Relaxed structures from a DFT study of gaseous AlCl2(OtBu); name: (tert-butoxo)dichloroaluminium

They can include metastable forms and fragments. An ion may have rearranged or come apart. Learned potentials proposed many of the starting structures.

The neutral form of AlCl2(OtBu) (1 Al, 4 C, 2 Cl, 9 H and 1 O atoms, singlet), relaxed in ωB97X-D3(BJ):
17
pbc="F F F"
Al -1.138 1.061 -2.022
Cl -0.506 3.032 -1.795
Cl -2.361 0.605 -3.632
C -0.516 0.608 1.304
C 0.079 -0.289 0.215
C 1.52 0.12 -0.099
C 0.009 -1.759 0.626
O -0.709 -0.158 -0.973
H -0.474 1.666 1
H 0.04 0.502 2.248
H -1.566 0.334 1.488
H 1.566 1.177 -0.405
H 1.921 -0.502 -0.915
H 2.166 -0.009 0.783
H -1.035 -2.052 0.814
H 0.407 -2.397 -0.178
H 0.596 -1.939 1.54

The cation of AlCl2(OtBu) (1 Al, 4 C, 2 Cl, 9 H and 1 O atoms, charge +1, doublet), relaxed in ωB97X-D3(BJ):
17
pbc="F F F"
Al -0.189 0.883 -2.413
Cl -2.055 1.056 -3.2
Cl 1.657 0.537 -3.208
C -0.761 0.564 1.63
C -0.14 0.081 0.324
C 1.537 0.032 0.622
C -0.551 -1.301 -0.161
O -0.169 1.024 -0.633
H -0.379 1.555 1.913
H -0.569 -0.155 2.438
H -1.849 0.64 1.471
H 1.846 1.035 0.937
H 2.026 -0.294 -0.303
H 1.591 -0.711 1.429
H -1.627 -1.282 -0.4
H 0.016 -1.602 -1.059
H -0.385 -2.063 0.613

The anion of AlCl2(OtBu) (1 Al, 4 C, 2 Cl, 9 H and 1 O atoms, charge -1, doublet), relaxed in ωB97X-D3(BJ):
17
pbc="F F F"
Al -1.009 0.843 -2.339
Cl -0.016 2.81 -2.063
Cl -3.127 1.179 -1.791
C -0.717 0.577 0.939
C 0.159 -0.327 0.059
C 1.616 0.162 0.092
C 0.085 -1.774 0.571
O -0.298 -0.329 -1.272
H -0.672 1.618 0.581
H -0.382 0.553 1.991
H -1.766 0.25 0.89
H 1.673 1.19 -0.297
H 2.239 -0.483 -0.549
H 2.025 0.143 1.117
H -0.957 -2.129 0.535
H 0.693 -2.429 -0.074
H 0.453 -1.856 1.609
